Relaxed structures from a DFT study of these cases:
- (cyclopentadienyl)tris(dimethylamido)hafnium adsorbed on a full inhibitor layer of trichloro(propyl)silane (bound by Si(nPr)Cl3 + H* → SiC3H7Cl2* + HCl; 2.6 per nm²) on amorphous Si3N4 with 4.3 NH2 and 4.3 NH per nm²
- the reaction N-H* + HfCp(NMe2)3 → N-Hf(C5H5)(NMe2)2* + HNMe2 (HfCp(NMe2)3 = (cyclopentadienyl)tris(dimethylamido)hafnium) at a full inhibitor layer of trichloro(propyl)silane (bound by Si(nPr)Cl3 + H* → SiC3H7Cl2* + HCl; 2.6 per nm²) on amorphous Si3N4 with 4.3 NH2 and 4.3 NH per nm²
- the reaction N-[C3H7Cl2Si]* + HfCp(NMe2)3 → N-Hf(C5H5)(NMe2)2* + [C3H7Cl2Si]NMe2 (HfCp(NMe2)3 = (cyclopentadienyl)tris(dimethylamido)hafnium) at a full inhibitor layer of trichloro(propyl)silane (bound by Si(nPr)Cl3 + H* → SiC3H7Cl2* + HCl; 2.6 per nm²) on amorphous Si3N4 with 4.3 NH2 and 4.3 NH per nm²
- (cyclopentadienyl)tris(dimethylamido)hafnium adsorbed on a full inhibitor layer of trichloro(propyl)silane (bound by Si(nPr)Cl3 + H* → SiC3H7Cl2* + HCl; 2.6 per nm²), less one molecule per cell, on amorphous Si3N4 with 4.3 NH2 and 4.3 NH per nm²
- the reaction N-H* + HfCp(NMe2)3 → N-Hf(C5H5)(NMe2)2* + HNMe2 (HfCp(NMe2)3 = (cyclopentadienyl)tris(dimethylamido)hafnium) at a full inhibitor layer of trichloro(propyl)silane (bound by Si(nPr)Cl3 + H* → SiC3H7Cl2* + HCl; 2.6 per nm²), less one molecule per cell, on amorphous Si3N4 with 4.3 NH2 and 4.3 NH per nm²
- the reaction N-[C3H7Cl2Si]* + HfCp(NMe2)3 → N-Hf(C5H5)(NMe2)2* + [C3H7Cl2Si]NMe2 (HfCp(NMe2)3 = (cyclopentadienyl)tris(dimethylamido)hafnium) at a full inhibitor layer of trichloro(propyl)silane (bound by Si(nPr)Cl3 + H* → SiC3H7Cl2* + HCl; 2.6 per nm²), less one molecule per cell, on amorphous Si3N4 with 4.3 NH2 and 4.3 NH per nm²

They can include metastable forms and reference structures, such as a clean host or a free molecule. Learned potentials proposed many of the starting structures, and made any amorphous part.

A slab (C20Cl6H69HfN49Si34), relaxed in r2SCAN+rVV10 with the first 39 atoms held:
179
Lattice="10.7284 0 0 0.5929 10.8538 0 0 0 32.5" pbc="T T F"
H 2.188 4.547 6
H 5.754 2.33 6.18
H 10.494 4.261 6.169
H 3.997 7.335 6.398
H 6.981 8.052 6.418
H 3.483 2.948 6.589
H 6.258 10.457 6.727
H 5.228 4.859 6.786
Si 1.007 4.577 6.898
H 1.956 8.568 7.009
H 10.335 1.802 7.179
N 3.734 6.919 7.282
Si 5.192 1.868 7.478
N 3.711 2.662 7.536
N 8.811 6.255 7.483
H 2.967 10.382 7.474
N 5.474 0.144 7.553
H 8.732 0.884 7.606
H 11.187 8.916 7.608
N 0.959 6.191 7.706
Si 7.428 7.49 7.714
N 8.138 0.096 7.828
Si 4.791 5.75 7.882
Si 2.231 7.385 7.867
N 10.335 8.554 8.019
N 1.193 3.546 8.275
Si 10.277 6.88 8.401
N 3.258 10.443 8.433
Si 10.619 2.415 8.501
N 6.178 6.616 8.522
Si 6.697 0.455 8.707
N 6.376 2.136 8.839
Si 2.889 3.427 8.774
Si 9.291 9.658 8.783
Si 8.696 4.95 8.914
N 7.897 8.588 8.904
N 9.094 3.269 8.985
N 3.942 4.813 9.137
N 2.371 7.853 9.543
Si 2.269 0.796 9.616
N 0.548 1.15 9.564
Si 3.488 9.256 9.63
Si 7.489 3.035 9.847
N 9.789 5.97 9.794
N 7.274 4.746 9.89
N 3.09 2.263 9.993
N 4.984 8.626 9.996
Si 6.636 8.923 10.039
Si 6.425 6.205 10.22
N 7.101 10.535 10.344
N 9.64 10.546 10.3
Si 3.926 5.087 10.824
N 3.428 10.556 10.806
Si 10.521 0.281 10.885
Si 1.978 7.053 11.087
N 7.015 7.611 11.138
N 5.009 6.283 11.22
N 2.301 5.337 11.271
N 7.757 2.489 11.484
Si 10.025 5.744 11.457
N 0.975 9.675 11.544
Si 8.426 10.335 11.496
Si 3.65 2.453 11.621
N 4.643 3.797 11.641
Si 4.723 7.937 11.621
N 0.394 7.044 11.744
N 10.519 4.117 11.831
N 3.039 8 12.106
N 4.74 1.265 12.2
N 10.457 1.347 12.279
Si 9.425 2.784 12.292
N 9 8.869 12.325
Si 4.374 10.71 12.263
Si 1.462 4.267 12.405
Si 10.658 8.572 12.354
Si 6.429 1.752 12.545
N 8.703 6.03 12.525
N 2.215 2.695 12.565
H 4.954 4.077 12.568
Si 7.944 7.538 12.566
N 5.22 9.272 12.617
Si 2.165 9.378 12.764
N 7.296 0.316 12.875
Si 1.258 1.412 13.229
H 8.661 5.402 13.322
N 2.914 10.837 13.292
H 5.911 9.244 13.351
H 7.653 0.056 13.782
N 0.902 8.757 13.824
N 9.022 3.224 13.916
N 6.228 2.731 13.97
N 1.585 4.98 13.958
H 6.953 3.448 14.051
H 1.307 5.944 14.087
N 7.242 7.824 14.14
H 9.834 3.6 14.396
H 8.641 2.503 14.519
Cl 4.659 6.203 14.508
H 7.788 8.567 14.574
N 0.838 1.885 14.83
H 1.316 4.416 14.753
H 10.767 1.434 15.257
Si 6.358 6.989 15.336
Cl 4.776 0.389 15.396
H 1.618 1.836 15.476
Si 5.627 2.268 15.497
Si 0.621 8.861 15.46
H 3.638 3.663 15.662
Cl 9.882 10.318 15.832
H 2.761 9.889 15.886
Cl 7.449 5.382 16.066
Cl 10.439 7.133 16.148
C 4.429 3.372 16.364
H 5.119 8.739 16.481
C 2.108 9.246 16.489
H 4.975 4.293 16.587
H 2.644 8.297 16.624
H 7.491 9.485 16.639
Cl 7.23 1.98 16.796
C 5.904 8.04 16.788
H 9.818 3.226 16.956
H 3.075 2.057 17.42
C 7.095 8.794 17.385
H 0.744 3.026 17.549
H 10.728 4.638 17.525
H 5.447 7.376 17.533
H 7.905 8.091 17.604
H 0.778 0.026 17.676
C 3.839 2.805 17.661
C 10.535 3.58 17.713
C 1.822 9.898 17.845
H 2.541 4.517 17.95
H 4.607 2.273 18.233
H 3.83 10.633 18.168
H 1.074 9.316 18.392
H 6.019 10.37 18.406
C 3.242 3.908 18.526
H 9.207 1.467 18.64
C 6.749 9.593 18.634
H 6.825 3.858 18.738
C 3.075 10.045 18.694
H 1.177 6.799 18.77
H 9.87 8.299 18.804
H 4.029 4.567 18.902
H 3.515 9.069 18.916
H 7.639 10.081 19.038
N 10.04 3.384 19.054
H 7.048 6.484 19.17
H 0.1 1.447 19.357
C 9.864 1.979 19.359
H 2.704 3.501 19.386
H 6.325 8.953 19.414
H 2.861 10.541 19.643
C 6.963 4.331 19.698
C 0.853 6.459 19.766
C 9.668 7.87 19.797
H 1.227 5.439 19.897
C 7.087 5.718 19.929
N 10.132 6.509 19.897
H 8.596 7.936 19.972
H 9.434 1.843 20.358
Hf 9.369 4.699 20.454
H 1.351 7.094 20.516
H 10.17 8.519 20.534
C 7.123 3.67 20.937
H 7.093 2.602 21.096
H 0.951 2.683 21.187
C 7.297 5.919 21.319
H 7.437 6.871 21.81
C 7.319 4.653 21.941
C 0.878 3.235 22.124
N 10.541 4.211 22.066
H 1.853 3.714 22.306
H 0.725 2.506 22.936
H 7.475 4.46 22.991
H 9.702 5.739 23.248
C 10.461 4.955 23.305
H 0.689 5.446 23.54
H 10.211 4.309 24.163

A slab (C20Cl6H69HfN49Si34), relaxed in r2SCAN+rVV10 with the first 39 atoms held:
179
Lattice="10.7284 0 0 0.5929 10.8538 0 0 0 32.5" pbc="T T F"
H 2.188 4.547 6
H 5.754 2.33 6.18
H 10.494 4.261 6.169
H 3.997 7.335 6.398
H 6.981 8.052 6.418
H 3.483 2.948 6.589
H 6.258 10.457 6.727
H 5.228 4.859 6.786
Si 1.007 4.577 6.898
H 1.956 8.568 7.009
H 10.335 1.802 7.179
N 3.734 6.919 7.282
Si 5.192 1.868 7.478
N 3.711 2.662 7.536
N 8.811 6.255 7.483
H 2.967 10.382 7.474
N 5.474 0.144 7.553
H 8.732 0.884 7.606
H 11.187 8.916 7.608
N 0.959 6.191 7.706
Si 7.428 7.49 7.714
N 8.138 0.096 7.828
Si 4.791 5.75 7.882
Si 2.231 7.385 7.867
N 10.335 8.554 8.019
N 1.193 3.546 8.275
Si 10.277 6.88 8.401
N 3.258 10.443 8.433
Si 10.619 2.415 8.501
N 6.178 6.616 8.522
Si 6.697 0.455 8.707
N 6.376 2.136 8.839
Si 2.889 3.427 8.774
Si 9.291 9.658 8.783
Si 8.696 4.95 8.914
N 7.897 8.588 8.904
N 9.094 3.269 8.985
N 3.942 4.813 9.137
N 2.371 7.853 9.543
Si 2.271 0.798 9.616
N 0.55 1.149 9.56
Si 3.487 9.258 9.63
Si 7.489 3.034 9.844
N 9.789 5.97 9.795
N 7.274 4.745 9.891
N 3.09 2.265 9.998
N 4.984 8.629 10
Si 6.639 8.921 10.043
Si 6.427 6.204 10.22
N 7.104 10.535 10.34
N 9.645 10.544 10.299
Si 3.923 5.091 10.824
N 3.429 10.558 10.807
Si 10.527 0.279 10.882
Si 1.969 7.055 11.088
N 7.028 7.602 11.128
N 5.007 6.287 11.22
N 2.295 5.339 11.265
N 7.759 2.481 11.477
Si 10.017 5.746 11.46
N 0.975 9.674 11.548
Si 8.431 10.343 11.493
Si 3.651 2.456 11.627
N 4.639 3.803 11.646
Si 4.708 7.938 11.618
N 0.386 7.048 11.749
N 10.512 4.117 11.832
N 3.031 7.999 12.111
N 4.74 1.268 12.211
N 10.471 1.347 12.271
Si 9.427 2.774 12.289
N 8.99 8.874 12.333
Si 4.378 10.711 12.262
Si 1.457 4.268 12.4
Si 10.65 8.579 12.359
Si 6.438 1.753 12.549
N 8.698 6.033 12.532
N 2.216 2.699 12.573
H 4.958 4.083 12.569
Si 7.935 7.541 12.567
N 5.244 9.276 12.591
Si 2.16 9.38 12.772
N 7.358 0.356 12.873
Si 1.26 1.411 13.231
H 8.66 5.41 13.333
N 2.921 10.835 13.299
H 5.792 9.182 13.434
N 0.891 8.772 13.832
H 8.042 10.766 13.773
N 9.023 3.191 13.918
N 1.581 4.993 13.946
N 6.238 2.714 13.98
H 6.982 3.408 14.084
H 1.298 5.956 14.068
N 7.225 7.824 14.144
H 9.834 3.568 14.398
H 8.664 2.442 14.499
Cl 4.58 6.312 14.521
H 7.78 8.552 14.592
N 0.821 1.872 14.834
H 1.331 4.437 14.751
H 10.754 1.398 15.243
H 3.506 3.398 15.277
Si 6.349 6.965 15.328
Cl 4.935 0.263 15.393
H 1.592 1.824 15.49
Si 5.59 2.23 15.48
Si 0.592 8.828 15.467
Cl 7.364 5.267 15.909
Cl 9.862 10.283 15.88
C 4.196 3.254 16.12
Cl 10.403 7.075 16.082
H 2.838 8.447 16.238
H 4.608 4.249 16.318
H 2.448 10.156 16.25
C 2.063 9.167 16.535
H 5.337 8.761 16.613
Cl 7.097 2.102 16.91
C 5.983 7.915 16.869
H 1.604 3.828 16.984
H 7.819 9.04 17.005
H 3.033 1.758 17.17
C 3.453 2.753 17.359
H 5.375 7.246 17.492
C 7.214 8.392 17.644
C 2.347 3.714 17.779
H 9.534 4.697 17.826
H 7.843 7.533 17.897
H 2.753 4.708 17.992
C 1.809 9.088 18.042
H 9.834 2.57 18.063
H 0.421 1.395 18.173
H 4.16 2.62 18.186
H 1.481 8.075 18.295
H 0.986 9.757 18.315
H 3.865 8.748 18.635
H 3.395 10.446 18.637
H 9.529 0.956 18.722
C 10.254 1.784 18.689
H 1.826 3.367 18.673
H 6.249 10.034 18.682
C 9.237 5.047 18.802
C 6.853 9.153 18.913
C 3.046 9.433 18.86
H 10.552 6.808 19.086
H 7.651 3.601 19.401
H 7.753 9.489 19.433
C 9.774 6.168 19.469
C 8.24 4.477 19.632
H 6.286 8.522 19.601
H 2.845 9.376 19.932
N 10.572 2.263 20.016
H 2.714 6.45 20.128
H 1.368 0.831 20.376
H 3.362 4.099 20.55
C 9.119 6.294 20.716
H 10.461 0.292 20.779
C 0.404 1.166 20.789
C 8.163 5.251 20.814
H 1.211 7.06 20.845
Hf 10.391 4.13 20.881
C 2.016 6.338 20.975
N 1.508 4.991 21.074
C 2.599 4.07 21.344
H 2.243 3.039 21.417
H 9.315 7.044 21.469
H 7.506 5.071 21.652
H 0.56 1.456 21.829
H 2.572 6.62 21.882
H 8.536 2.285 22.19
H 3.102 4.313 22.291
N 10.079 3.569 22.816
C 8.97 2.685 23.111
H 9.29 1.827 23.721
H 8.168 3.196 23.667
H 0.78 4.751 23.778
C 10.675 4.093 24.023
H 9.952 4.665 24.626
H 0.325 3.283 24.665

A slab (C20Cl6H69HfN49Si34), relaxed in r2SCAN+rVV10 with the first 39 atoms held:
179
Lattice="10.7284 0 0 0.5929 10.8538 0 0 0 32.5" pbc="T T F"
H 2.188 4.547 6
H 5.754 2.33 6.18
H 10.494 4.261 6.169
H 3.997 7.335 6.398
H 6.981 8.052 6.418
H 3.483 2.948 6.589
H 6.258 10.457 6.727
H 5.228 4.859 6.786
Si 1.007 4.577 6.898
H 1.956 8.568 7.009
H 10.335 1.802 7.179
N 3.734 6.919 7.282
Si 5.192 1.868 7.478
N 3.711 2.662 7.536
N 8.811 6.255 7.483
H 2.967 10.382 7.474
N 5.474 0.144 7.553
H 8.732 0.884 7.606
H 11.187 8.916 7.608
N 0.959 6.191 7.706
Si 7.428 7.49 7.714
N 8.138 0.096 7.828
Si 4.791 5.75 7.882
Si 2.231 7.385 7.867
N 10.335 8.554 8.019
N 1.193 3.546 8.275
Si 10.277 6.88 8.401
N 3.258 10.443 8.433
Si 10.619 2.415 8.501
N 6.178 6.616 8.522
Si 6.697 0.455 8.707
N 6.376 2.136 8.839
Si 2.889 3.427 8.774
Si 9.291 9.658 8.783
Si 8.696 4.95 8.914
N 7.897 8.588 8.904
N 9.094 3.269 8.985
N 3.942 4.813 9.137
N 2.371 7.853 9.543
Si 2.27 0.796 9.616
N 0.549 1.15 9.563
Si 3.489 9.257 9.629
Si 7.489 3.034 9.847
N 9.788 5.969 9.794
N 7.274 4.746 9.89
N 3.09 2.263 9.994
N 4.985 8.625 9.999
Si 6.638 8.922 10.042
Si 6.427 6.205 10.22
N 7.103 10.536 10.344
N 9.641 10.547 10.3
Si 3.926 5.087 10.824
N 3.43 10.555 10.806
Si 10.523 0.281 10.883
Si 1.976 7.052 11.085
N 7.022 7.607 11.135
N 5.01 6.283 11.222
N 2.3 5.335 11.268
N 7.755 2.487 11.484
Si 10.023 5.743 11.457
N 0.976 9.676 11.543
Si 8.427 10.34 11.496
Si 3.65 2.452 11.622
N 4.641 3.797 11.644
Si 4.717 7.936 11.622
N 0.392 7.044 11.742
N 10.517 4.117 11.835
N 3.037 7.996 12.108
N 4.739 1.264 12.203
N 10.458 1.345 12.278
Si 9.423 2.781 12.293
N 9 8.873 12.325
Si 4.375 10.709 12.263
Si 1.463 4.264 12.403
Si 10.658 8.573 12.35
Si 6.427 1.754 12.549
N 8.702 6.031 12.527
N 2.213 2.691 12.564
H 4.951 4.077 12.57
Si 7.946 7.541 12.564
N 5.227 9.272 12.61
Si 2.165 9.377 12.764
N 7.305 0.325 12.876
Si 1.257 1.409 13.23
H 8.668 5.408 13.329
N 2.915 10.834 13.294
H 5.878 9.226 13.38
H 7.62 0.03 13.788
N 0.903 8.755 13.821
N 9.015 3.218 13.917
N 6.219 2.732 13.973
N 1.6 4.982 13.954
H 6.946 3.447 14.057
H 1.332 5.949 14.072
N 7.25 7.835 14.143
H 9.83 3.58 14.402
H 8.626 2.495 14.512
Cl 4.659 6.241 14.521
H 7.801 8.579 14.569
H 1.31 4.429 14.75
N 0.825 1.885 14.826
H 10.757 1.431 15.254
Si 6.372 7.007 15.343
Cl 4.74 0.406 15.415
H 1.6 1.863 15.48
Si 5.61 2.277 15.499
Si 0.605 8.81 15.454
H 3.638 3.696 15.623
Cl 9.854 10.249 15.829
Cl 7.447 5.383 16.061
Cl 10.448 7.047 16.084
H 2.443 10.163 16.232
C 4.415 3.406 16.342
H 2.826 8.451 16.306
H 5.117 8.719 16.527
C 2.047 9.188 16.543
H 4.972 4.324 16.551
H 7.411 9.596 16.664
Cl 7.216 1.995 16.796
C 5.932 8.045 16.809
H 9.715 3.336 16.934
H 3.033 2.134 17.415
H 0.685 3.325 17.419
C 7.102 8.843 17.39
H 7.966 8.188 17.539
C 3.799 2.883 17.644
H 5.518 7.358 17.559
C 10.403 3.615 17.747
H 2.516 4.624 17.858
H 10.377 4.701 17.856
C 1.729 9.172 18.041
H 9.594 1.086 18.14
H 4.553 2.367 18.248
H 0.874 9.825 18.242
H 1.413 8.166 18.332
C 3.196 4.02 18.464
H 5.957 10.275 18.546
H 3.247 10.61 18.625
H 0.545 1.283 18.667
C 6.758 9.546 18.696
H 6.679 4.386 18.807
H 3.984 4.677 18.839
H 3.76 8.929 18.759
C 10.23 1.542 18.914
H 9.697 7.334 18.923
C 2.913 9.604 18.896
N 10.062 2.976 18.998
H 7.628 10.076 19.09
H 2.636 3.646 19.322
H 8.134 6.694 19.429
H 6.425 8.833 19.455
H 7.013 1.835 19.557
H 1.009 6.316 19.685
C 6.8 4.038 19.824
C 9.14 6.924 19.779
H 9.994 1.059 19.869
H 2.655 9.61 19.957
C 6.989 2.688 20.217
N 9.794 5.749 20.305
H 9.069 7.728 20.53
Hf 9.167 3.831 20.624
C 0.458 6.036 20.597
H 1.196 2.765 20.838
C 6.842 4.839 20.989
H 0.961 5.17 21.032
H 6.744 5.913 21.03
H 0.56 6.869 21.31
C 7.151 2.663 21.622
C 0.931 2.606 21.884
H 1.094 1.542 22.115
N 10.28 2.991 22.137
C 7.062 3.993 22.098
H 7.331 1.783 22.221
H 1.635 3.18 22.507
H 7.152 4.313 23.125
C 9.947 2.686 23.512
H 10.064 1.612 23.725
H 8.922 2.966 23.747
H 10.606 3.22 24.212

A slab (C17Cl4H63HfN49Si33), relaxed in r2SCAN+rVV10 with the first 39 atoms held:
167
Lattice="10.7284 0 0 0.5929 10.8538 0 0 0 30" pbc="T T F"
H 2.188 4.547 6
H 5.754 2.33 6.18
H 10.494 4.261 6.169
H 3.997 7.335 6.398
H 6.981 8.052 6.418
H 3.483 2.948 6.589
H 6.258 10.457 6.727
H 5.228 4.859 6.786
Si 1.007 4.577 6.898
H 1.956 8.568 7.009
H 10.335 1.802 7.178
N 3.734 6.919 7.282
Si 5.192 1.868 7.478
N 3.711 2.662 7.536
N 8.811 6.255 7.483
H 2.967 10.382 7.474
N 5.474 0.144 7.553
H 8.732 0.884 7.606
H 11.187 8.916 7.608
N 0.959 6.191 7.706
Si 7.428 7.49 7.714
N 8.138 0.096 7.828
Si 4.791 5.75 7.882
Si 2.231 7.385 7.867
N 10.335 8.554 8.019
N 1.193 3.546 8.275
Si 10.277 6.88 8.401
N 3.258 10.443 8.433
Si 10.619 2.415 8.501
N 6.178 6.616 8.522
Si 6.697 0.455 8.707
N 6.376 2.136 8.839
Si 2.889 3.427 8.774
Si 9.291 9.658 8.783
Si 8.696 4.95 8.914
N 7.897 8.588 8.904
N 9.094 3.269 8.985
N 3.942 4.813 9.137
N 2.371 7.853 9.543
Si 2.264 0.795 9.619
N 0.541 1.141 9.563
Si 3.485 9.26 9.63
Si 7.494 3.032 9.836
N 9.801 5.96 9.787
N 7.271 4.741 9.886
N 3.079 2.264 10
N 4.977 8.624 10.002
Si 6.636 8.916 10.038
Si 6.425 6.201 10.217
N 7.098 10.531 10.34
N 9.641 10.524 10.313
Si 3.92 5.095 10.825
N 3.424 10.557 10.813
Si 10.522 0.269 10.89
Si 1.965 7.06 11.092
N 7.038 7.591 11.096
N 5.011 6.284 11.248
N 2.291 5.342 11.261
Si 10.034 5.737 11.448
N 7.775 2.469 11.46
Si 8.419 10.337 11.506
Si 3.644 2.45 11.629
N 4.631 3.796 11.629
Si 4.7 7.943 11.621
N 0.967 9.671 11.578
N 11.11 7.054 11.748
N 10.529 4.109 11.825
N 3.025 7.99 12.139
N 4.734 1.27 12.234
N 10.471 1.346 12.272
Si 9.435 2.774 12.278
Si 4.376 10.704 12.272
Si 1.464 4.269 12.403
Si 10.628 8.573 12.376
N 8.962 8.864 12.365
Si 6.442 1.762 12.53
H 4.998 4.054 12.539
N 8.709 6.013 12.493
Si 7.916 7.507 12.547
N 2.214 2.694 12.586
N 5.25 9.274 12.594
Si 2.146 9.369 12.807
N 7.37 0.379 12.884
Si 1.256 1.401 13.235
H 8.647 5.384 13.286
N 2.922 10.827 13.316
H 5.769 9.116 13.454
H 7.895 10.698 13.738
N 6.261 2.822 13.894
N 9.024 3.21 13.91
N 1.599 5.016 13.938
N 0.864 8.764 13.863
H 7.083 3.431 13.98
H 1.357 5.992 14.038
N 7.048 7.658 14.024
H 6.435 6.912 14.328
H 9.832 3.603 14.383
H 8.69 2.45 14.494
N 0.786 1.83 14.838
H 1.349 4.492 14.763
H 7.597 7.954 14.82
H 3.345 3.234 15.059
H 10.679 1.383 15.195
Si 5.59 2.443 15.41
Cl 5.187 0.411 15.543
H 1.525 1.724 15.523
Si 11.187 8.872 15.477
Cl 9.627 10.246 15.78
C 4.059 3.356 15.884
H 4.308 4.425 15.892
Cl 10.317 7.088 16.113
H 2.382 10.16 16.157
H 2.54 8.483 16.628
C 1.839 9.327 16.623
Cl 7.049 2.806 16.845
H 7.484 8.65 16.84
H 1.433 3.704 16.889
H 3.151 1.886 17.178
C 3.442 2.942 17.224
C 6.723 7.947 17.151
H 7.827 6.013 17.277
C 6.908 6.567 17.399
C 5.376 8.267 17.446
H 4.921 9.241 17.362
C 2.242 3.796 17.618
H 2.516 4.853 17.672
C 5.678 6.036 17.861
C 4.734 7.086 17.889
H 4.2 2.997 18.012
C 1.404 9.687 18.049
H 0.704 10.526 18.007
H 5.511 5.014 18.164
H 3.708 7.007 18.216
H 2.575 0.003 18.538
H 7.5 0.084 18.509
H 0.843 8.852 18.483
H 6.359 10.585 18.526
H 1.846 3.499 18.591
C 2.568 10.048 18.965
H 9.275 6.757 19.137
H 3.235 9.199 19.135
C 7.246 10.662 19.157
H 9.126 5.039 19.552
Hf 6.506 7.66 19.658
H 6.492 0.647 19.851
N 7.499 9.43 19.879
H 2.206 10.383 19.939
C 9.059 6.063 19.955
H 9.557 9.859 20.136
H 4.177 5.888 20.484
N 7.768 6.336 20.551
H 9.867 6.176 20.694
C 8.668 9.587 20.727
H 2.958 7.123 20.855
N 4.976 7.768 21.001
C 3.959 6.746 21.125
H 8.882 8.664 21.267
H 7.527 4.407 21.396
H 8.518 10.389 21.467
C 7.514 5.471 21.682
H 3.716 9.309 21.723
H 5.457 9.653 21.784
C 4.709 8.869 21.905
H 6.542 5.694 22.122
H 3.893 6.373 22.158
H 8.277 5.601 22.464
H 4.725 8.536 22.954

A slab (C17Cl4H63HfN49Si33), relaxed in r2SCAN+rVV10 with the first 39 atoms held:
167
Lattice="10.7284 0 0 0.5929 10.8538 0 0 0 30" pbc="T T F"
H 2.188 4.547 6
H 5.754 2.33 6.18
H 10.494 4.261 6.169
H 3.997 7.335 6.398
H 6.981 8.052 6.418
H 3.483 2.948 6.589
H 6.258 10.457 6.727
H 5.228 4.859 6.786
Si 1.007 4.577 6.898
H 1.956 8.568 7.009
H 10.335 1.802 7.178
N 3.734 6.919 7.282
Si 5.192 1.868 7.478
N 3.711 2.662 7.536
N 8.811 6.255 7.483
H 2.967 10.382 7.474
N 5.474 0.144 7.553
H 8.732 0.884 7.606
H 11.187 8.916 7.608
N 0.959 6.191 7.706
Si 7.428 7.49 7.714
N 8.138 0.096 7.828
Si 4.791 5.75 7.882
Si 2.231 7.385 7.867
N 10.335 8.554 8.019
N 1.193 3.546 8.275
Si 10.277 6.88 8.401
N 3.258 10.443 8.433
Si 10.619 2.415 8.501
N 6.178 6.616 8.522
Si 6.697 0.455 8.707
N 6.376 2.136 8.839
Si 2.889 3.427 8.774
Si 9.291 9.658 8.783
Si 8.696 4.95 8.914
N 7.897 8.588 8.904
N 9.094 3.269 8.985
N 3.942 4.813 9.137
N 2.371 7.853 9.543
Si 2.264 0.794 9.618
N 0.541 1.14 9.56
Si 3.487 9.259 9.63
Si 7.495 3.031 9.836
N 9.798 5.962 9.786
N 7.272 4.741 9.888
N 3.081 2.262 9.998
N 4.98 8.625 10.002
Si 6.639 8.917 10.042
Si 6.426 6.201 10.219
N 7.097 10.533 10.344
N 9.637 10.527 10.314
Si 3.918 5.095 10.824
N 3.427 10.557 10.812
Si 10.52 0.272 10.888
Si 1.963 7.059 11.089
N 7.037 7.593 11.105
N 5.012 6.282 11.249
N 2.287 5.34 11.253
Si 10.03 5.74 11.448
N 7.775 2.465 11.459
Si 8.418 10.347 11.512
Si 3.642 2.449 11.627
N 4.626 3.795 11.624
Si 4.703 7.942 11.618
N 0.967 9.672 11.568
N 11.106 7.056 11.742
N 10.522 4.11 11.822
N 3.029 7.988 12.13
N 4.732 1.271 12.24
N 10.469 1.344 12.272
Si 9.433 2.772 12.278
Si 4.376 10.704 12.274
Si 1.46 4.265 12.393
Si 10.628 8.577 12.374
N 8.96 8.872 12.372
Si 6.438 1.77 12.533
H 5.006 4.048 12.53
N 8.707 6.017 12.499
N 2.209 2.691 12.579
Si 7.918 7.514 12.556
N 5.251 9.273 12.598
Si 2.148 9.368 12.794
N 7.371 0.389 12.897
Si 1.254 1.398 13.236
H 8.658 5.392 13.295
N 2.923 10.823 13.313
H 5.766 9.121 13.46
H 7.874 10.7 13.744
N 0.871 8.759 13.844
N 6.25 2.858 13.872
N 9.021 3.21 13.91
N 1.602 5.02 13.922
H 7.081 3.453 13.96
H 1.318 5.986 14.007
N 7.059 7.662 14.051
H 6.468 6.891 14.337
H 9.83 3.596 14.387
H 8.68 2.453 14.493
H 1.344 4.5 14.749
N 0.787 1.823 14.839
H 7.633 7.939 14.84
H 3.242 3.181 14.986
H 3.577 8.064 15.044
H 10.694 1.35 15.198
Si 5.535 2.545 15.385
H 1.529 1.71 15.522
Si 0.612 8.705 15.49
Cl 5.225 0.509 15.625
H 4.148 4.489 15.684
C 3.957 3.411 15.784
H 2.822 6.841 16.035
Cl 10.343 6.941 15.984
C 3.246 7.851 16.068
Cl 9.963 10.16 16.083
H 2.541 9.883 16.352
C 2.165 8.861 16.48
H 5.208 7.155 16.707
Cl 6.93 3.13 16.805
H 1.326 3.74 16.82
C 4.444 7.877 17.009
H 4.91 8.865 17.034
H 3.132 2.037 17.238
C 3.38 3.103 17.171
C 2.152 3.942 17.507
H 2.379 5.009 17.452
H 1.919 8.75 17.541
H 7.347 0.407 17.759
H 9.741 2.099 17.852
H 4.15 3.272 17.93
H 4.144 7.631 18.031
H 0.838 0.531 18.088
H 8.056 8.608 18.135
H 1.795 3.727 18.516
H 10.311 8.241 18.62
C 7.621 10.731 18.642
C 7.686 9.334 18.845
C 9.617 2.062 18.948
C 0.66 0.503 19.176
H 8.574 2.294 19.172
H 10.235 2.872 19.367
H 0.99 7.526 19.411
N 9.999 0.775 19.486
C 10.653 7.775 19.547
H 1.549 10.376 19.55
H 1.327 1.255 19.627
H 10.113 6.821 19.66
C 6.486 0.465 19.807
H 6.315 1.519 19.968
C 7.183 9.056 20.14
Hf 9.349 10.36 20.497
H 7.11 8.078 20.593
N 10.464 8.66 20.675
C 6.811 10.282 20.735
H 6.397 10.412 21.723
H 1.378 7.905 21.762
C 11.028 8.092 21.881
H 10.116 1.877 22.011
H 10.562 7.128 22.136
N 8.873 0.237 22.395
H 10.896 8.772 22.723
C 9.563 1.43 22.837
H 8.863 2.183 23.233
H 8.257 9.547 23.166
C 8.731 10.481 23.483
H 10.277 1.203 23.643
H 7.35 0.288 23.877
H 9.398 10.236 24.323
